Relaxed structures from a DFT study of an adatom of S on free-standing monolayer MoS2 (2H) under 2% biaxial compression

They can include metastable forms and reference structures, such as a clean host or a free molecule. Learned potentials proposed many of the starting structures, and made any amorphous part.

A slab (Mo36S73, charge -2), relaxed in HSE06:
109
Lattice="18.5239 0 0 -9.262 16.0422 0 0 0 19" pbc="T T F"
S -7.719 15.151 6.827
S 0.008 1.756 6.936
S 3.082 1.755 6.937
S 6.175 1.782 6.923
S 9.261 1.78 6.918
S 12.351 1.78 6.918
S 15.438 1.781 6.922
S -1.537 4.449 6.92
S 1.544 4.44 6.925
S 4.625 4.449 6.92
S 7.717 4.456 6.918
S 10.806 4.456 6.918
S 13.896 4.456 6.918
S -3.085 7.131 6.92
S 0.002 7.127 6.921
S 3.087 7.127 6.921
S 6.173 7.131 6.92
S 9.261 7.131 6.918
S 12.351 7.131 6.918
S -4.633 9.812 6.92
S -1.545 9.805 6.921
S 1.544 9.803 6.92
S 4.633 9.805 6.921
S 7.721 9.812 6.92
S 10.806 9.804 6.922
S -6.194 12.496 6.937
S -3.101 12.485 6.925
S -0.002 12.477 6.921
S 3.09 12.477 6.921
S 6.189 12.485 6.925
S 9.283 12.496 6.937
S -1.552 15.148 6.92
S 1.544 15.148 6.919
S 4.64 15.148 6.92
S -4.657 15.159 6.937
S 7.745 15.157 6.936
Mo 6.182 0.012 8.494
Mo 15.431 0.011 8.493
Mo 1.544 2.666 8.498
Mo 4.646 2.674 8.494
Mo 7.721 2.674 8.487
Mo 10.806 2.672 8.486
Mo 13.892 2.674 8.487
Mo 16.968 2.673 8.493
Mo -3.083 5.346 8.487
Mo 0.004 5.345 8.491
Mo 3.084 5.345 8.491
Mo 6.171 5.347 8.487
Mo 9.261 5.348 8.486
Mo 12.351 5.348 8.486
Mo -4.629 8.024 8.487
Mo -1.542 8.021 8.488
Mo 1.544 8.021 8.488
Mo 4.63 8.021 8.488
Mo 7.717 8.024 8.487
Mo 10.806 8.019 8.487
Mo -3.087 10.699 8.491
Mo 0.001 10.694 8.488
Mo 3.087 10.694 8.488
Mo 6.175 10.699 8.491
Mo 9.269 10.682 8.494
Mo 12.342 10.683 8.494
Mo -4.638 13.372 8.498
Mo -1.547 13.366 8.491
Mo 1.544 13.367 8.488
Mo 4.635 13.366 8.491
Mo 7.726 13.372 8.498
Mo -7.718 13.469 8.508
Mo -9.176 15.993 8.508
Mo -6.262 15.991 8.509
Mo -0.002 16.039 8.487
Mo 3.09 16.039 8.487
S 0 1.773 10.07
S 3.089 1.772 10.07
S 6.18 1.785 10.06
S 9.263 1.782 10.055
S 12.35 1.782 10.055
S 15.432 1.785 10.059
S 1.544 4.447 10.062
S -1.541 4.453 10.06
S 4.629 4.454 10.061
S 7.719 4.456 10.056
S 10.806 4.456 10.052
S 13.894 4.456 10.055
S -3.086 7.13 10.054
S 0.001 7.129 10.057
S 3.087 7.129 10.057
S 6.174 7.13 10.054
S 9.262 7.129 10.055
S 12.35 7.129 10.055
S -4.631 9.807 10.06
S -1.543 9.804 10.057
S 1.544 9.803 10.056
S 4.631 9.804 10.057
S 7.719 9.806 10.061
S 10.806 9.797 10.06
S -6.183 12.481 10.07
S -3.095 12.482 10.062
S 0 12.476 10.057
S 3.088 12.476 10.057
S 6.183 12.481 10.062
S 9.272 12.481 10.07
S -1.546 15.149 10.061
S 1.544 15.15 10.054
S 4.635 15.149 10.06
S -4.638 15.156 10.07
S 7.726 15.156 10.069
S -7.72 15.151 10.193
S -7.725 15.153 12.173

A slab (Mo36S73), relaxed in rev-vdW-DF2:
109
Lattice="18.6397 0 0 -9.3199 16.1425 0 0 0 19" pbc="T T F"
S -0.002 1.807 6.958
S 3.109 1.807 6.958
S 6.213 1.794 6.971
S 9.32 1.793 6.973
S 12.426 1.793 6.973
S 15.533 1.794 6.971
S -1.554 4.488 6.973
S 1.553 4.487 6.975
S 4.66 4.488 6.973
S 7.766 4.485 6.973
S 10.873 4.484 6.973
S 13.98 4.485 6.973
S -3.105 7.175 6.976
S 0.001 7.176 6.977
S 3.106 7.176 6.977
S 6.212 7.175 6.975
S 9.319 7.174 6.973
S 12.427 7.174 6.973
S -4.656 9.862 6.973
S -1.552 9.865 6.978
S 1.553 9.865 6.979
S 4.658 9.864 6.977
S 7.763 9.862 6.973
S 10.873 9.865 6.971
S -6.203 12.547 6.958
S 9.309 12.547 6.958
S -3.104 12.554 6.975
S 0.001 12.554 6.978
S 3.105 12.554 6.977
S 6.21 12.554 6.975
S -7.767 15.246 6.979
S -4.648 15.241 6.958
S -1.549 15.244 6.973
S 1.553 15.244 6.976
S 4.656 15.244 6.973
S 7.754 15.241 6.958
Mo 3.13 0.014 8.545
Mo 18.616 0.014 8.545
Mo 10.873 13.424 8.545
Mo 9.32 0 8.564
Mo 12.426 0 8.564
Mo -1.551 2.693 8.559
Mo 1.553 2.687 8.557
Mo 4.658 2.693 8.559
Mo 7.767 2.69 8.561
Mo 10.873 2.691 8.562
Mo 13.98 2.69 8.561
Mo -3.107 5.381 8.564
Mo -0.001 5.381 8.565
Mo 3.107 5.381 8.565
Mo 6.214 5.381 8.564
Mo 9.32 5.381 8.562
Mo 12.426 5.381 8.562
Mo -4.66 8.071 8.564
Mo -1.553 8.071 8.567
Mo 1.553 8.071 8.568
Mo 4.66 8.071 8.567
Mo 7.767 8.071 8.563
Mo 10.873 8.071 8.561
Mo -6.21 10.762 8.559
Mo -3.107 10.761 8.565
Mo 0 10.762 8.568
Mo 3.107 10.762 8.568
Mo 6.213 10.761 8.565
Mo 9.316 10.762 8.558
Mo -4.663 13.454 8.557
Mo -1.553 13.452 8.565
Mo 1.553 13.452 8.567
Mo 4.659 13.452 8.565
Mo 7.77 13.454 8.557
Mo -3.105 16.139 8.559
Mo 6.212 16.139 8.559
S -0.003 1.791 10.148
S 3.109 1.791 10.148
S 6.212 1.793 10.149
S 15.534 1.793 10.149
S 10.873 9.866 10.149
S -6.217 12.554 10.147
S 9.323 12.554 10.147
S -7.767 15.246 10.096
S -4.661 15.249 10.148
S 7.767 15.249 10.147
S 9.319 1.795 10.152
S 12.427 1.795 10.152
S -1.554 4.483 10.153
S 1.553 4.478 10.152
S 4.661 4.483 10.153
S 7.767 4.483 10.152
S 10.873 4.484 10.152
S 13.979 4.483 10.152
S -3.108 7.174 10.155
S 0 7.173 10.157
S 3.107 7.173 10.157
S 6.215 7.174 10.154
S 9.321 7.174 10.152
S 12.425 7.174 10.152
S -4.661 9.865 10.153
S -1.555 9.865 10.157
S 1.553 9.865 10.158
S 4.661 9.865 10.157
S 7.768 9.864 10.153
S -3.112 12.558 10.152
S -0.001 12.556 10.157
S 3.108 12.556 10.157
S 6.218 12.558 10.151
S -1.554 15.247 10.153
S 1.553 15.247 10.155
S 4.66 15.247 10.153
S -7.768 15.246 12.042

A slab (Mo36S73, charge -1, net moment 1 μB), relaxed in rev-vdW-DF2:
109
Lattice="18.6397 0 0 -9.3199 16.1425 0 0 0 19" pbc="T T F"
S 0.003 1.794 6.928
S 3.103 1.794 6.927
S 6.213 1.793 6.934
S 9.32 1.794 6.934
S 12.427 1.794 6.934
S 15.534 1.793 6.934
S -1.551 4.485 6.936
S 1.553 4.482 6.936
S 4.658 4.485 6.935
S 7.767 4.484 6.934
S 10.873 4.484 6.933
S 13.98 4.483 6.934
S -3.105 7.175 6.937
S 0 7.177 6.937
S 3.106 7.177 6.937
S 6.211 7.176 6.936
S 9.32 7.174 6.934
S 12.426 7.174 6.934
S -4.658 9.867 6.935
S -1.551 9.864 6.937
S 1.553 9.865 6.936
S 4.658 9.864 6.937
S 7.765 9.867 6.935
S 10.873 9.865 6.934
S -6.212 12.558 6.928
S -3.109 12.557 6.936
S 0.002 12.554 6.937
S 3.105 12.554 6.937
S 6.216 12.557 6.936
S 9.319 12.558 6.928
S -7.767 15.246 6.898
S -4.661 15.243 6.927
S -1.554 15.243 6.936
S 1.553 15.244 6.937
S 4.661 15.243 6.936
S 7.768 15.243 6.928
Mo 6.213 0.002 8.523
Mo 9.32 0 8.525
Mo 12.427 0 8.525
Mo 15.533 0.002 8.523
Mo 1.553 2.686 8.522
Mo 4.662 2.69 8.523
Mo 7.766 2.69 8.523
Mo 10.873 2.692 8.524
Mo 13.98 2.69 8.524
Mo 17.085 2.69 8.523
Mo -3.106 5.381 8.525
Mo 0.002 5.381 8.526
Mo 3.104 5.381 8.526
Mo 6.213 5.381 8.525
Mo 9.321 5.38 8.524
Mo 12.425 5.38 8.524
Mo -4.66 8.071 8.525
Mo -1.553 8.072 8.527
Mo 1.553 8.074 8.528
Mo 4.659 8.072 8.527
Mo 7.767 8.071 8.525
Mo 10.873 8.071 8.523
Mo -3.105 10.764 8.526
Mo 0.002 10.76 8.528
Mo 3.104 10.76 8.528
Mo 6.212 10.764 8.526
Mo 9.321 10.76 8.523
Mo 12.425 10.76 8.523
Mo -1.554 13.45 8.526
Mo 4.661 13.45 8.526
Mo -7.766 13.472 8.516
Mo -4.664 13.454 8.522
Mo 1.553 13.451 8.527
Mo 7.771 13.454 8.522
Mo -9.304 16.133 8.516
Mo -6.23 16.133 8.516
S 0.001 1.789 10.115
S 3.106 1.788 10.115
S 6.213 1.793 10.112
S 9.319 1.795 10.115
S 12.428 1.796 10.115
S 15.534 1.793 10.113
S -1.552 4.482 10.115
S 1.553 4.476 10.115
S 4.658 4.482 10.114
S 7.768 4.482 10.115
S 10.873 4.484 10.116
S 13.979 4.482 10.115
S -3.107 7.174 10.115
S 0 7.175 10.118
S 3.106 7.175 10.118
S 6.214 7.174 10.115
S 9.322 7.174 10.115
S 12.424 7.174 10.115
S -4.661 9.868 10.115
S -1.553 9.865 10.118
S 1.553 9.865 10.12
S 4.66 9.865 10.118
S 7.768 9.867 10.114
S 10.873 9.865 10.112
S -6.217 12.558 10.115
S -3.113 12.559 10.115
S 0 12.555 10.118
S 3.106 12.555 10.118
S 6.22 12.559 10.115
S 9.324 12.558 10.115
S -7.766 15.246 10.126
S -4.665 15.247 10.115
S -1.556 15.245 10.114
S 1.553 15.246 10.115
S 4.663 15.245 10.115
S 7.771 15.247 10.115
S -7.77 15.246 12.102

A slab (Mo36S73, charge -2), relaxed in rev-vdW-DF2:
109
Lattice="18.6397 0 0 -9.3199 16.1425 0 0 0 19" pbc="T T F"
S -7.767 15.246 6.822
S 0.006 1.777 6.905
S 3.101 1.777 6.905
S 6.212 1.793 6.901
S 9.319 1.794 6.897
S 12.428 1.794 6.896
S 15.534 1.793 6.9
S -1.548 4.482 6.9
S 1.553 4.473 6.903
S 4.655 4.482 6.9
S 7.766 4.483 6.897
S 10.873 4.484 6.895
S 13.98 4.483 6.896
S -3.104 7.176 6.899
S 0.001 7.176 6.899
S 3.106 7.176 6.899
S 6.211 7.176 6.899
S 9.321 7.175 6.897
S 12.426 7.175 6.897
S -4.659 9.871 6.9
S -1.551 9.865 6.899
S 1.553 9.865 6.896
S 4.658 9.864 6.899
S 7.766 9.871 6.9
S 10.873 9.866 6.9
S -6.225 12.568 6.905
S -3.116 12.561 6.903
S 0.001 12.554 6.899
S 3.105 12.554 6.899
S 6.223 12.561 6.903
S 9.332 12.568 6.905
S -4.677 15.249 6.905
S -1.558 15.242 6.9
S 1.553 15.243 6.899
S 4.665 15.242 6.9
S 7.784 15.249 6.905
Mo 6.217 0.007 8.492
Mo 9.319 -0.001 8.488
Mo 12.427 -0.001 8.488
Mo 15.53 0.007 8.491
Mo 1.553 2.682 8.493
Mo 4.668 2.69 8.491
Mo 7.767 2.691 8.488
Mo 10.873 2.692 8.487
Mo 13.979 2.691 8.487
Mo 17.078 2.69 8.491
Mo -3.105 5.381 8.488
Mo 0.005 5.381 8.491
Mo 3.102 5.381 8.491
Mo 6.212 5.381 8.488
Mo 9.321 5.38 8.487
Mo 12.425 5.38 8.487
Mo -4.659 8.072 8.488
Mo -1.552 8.072 8.489
Mo 1.553 8.076 8.49
Mo 4.659 8.072 8.489
Mo 7.766 8.072 8.488
Mo 10.873 8.07 8.487
Mo -3.104 10.766 8.491
Mo 0.004 10.759 8.49
Mo 3.103 10.759 8.49
Mo 6.211 10.766 8.491
Mo 9.324 10.755 8.491
Mo 12.422 10.754 8.491
Mo -1.556 13.447 8.491
Mo 4.662 13.448 8.491
Mo -7.767 13.523 8.497
Mo -4.667 13.456 8.493
Mo 1.553 13.45 8.489
Mo 7.774 13.456 8.493
Mo -9.259 16.107 8.497
Mo -6.274 16.107 8.496
S 0 1.785 10.087
S 3.106 1.785 10.088
S 6.215 1.794 10.079
S 9.319 1.796 10.08
S 12.427 1.796 10.08
S 15.531 1.795 10.079
S -1.55 4.482 10.081
S 1.553 4.474 10.082
S 4.657 4.482 10.081
S 7.768 4.482 10.08
S 10.873 4.484 10.078
S 13.978 4.482 10.08
S -3.106 7.175 10.078
S 0.001 7.176 10.081
S 3.106 7.176 10.081
S 6.213 7.175 10.078
S 9.323 7.174 10.08
S 12.424 7.174 10.08
S -4.66 9.868 10.081
S -1.551 9.865 10.081
S 1.553 9.865 10.083
S 4.658 9.865 10.081
S 7.766 9.869 10.081
S 10.873 9.862 10.079
S -6.22 12.559 10.088
S -3.116 12.56 10.082
S 0.001 12.553 10.082
S 3.106 12.553 10.081
S 6.222 12.56 10.082
S 9.327 12.559 10.088
S -4.667 15.249 10.088
S -1.556 15.243 10.081
S 1.554 15.245 10.078
S 4.663 15.243 10.081
S 7.773 15.249 10.088
S -7.767 15.246 10.17
S -7.768 15.248 12.178
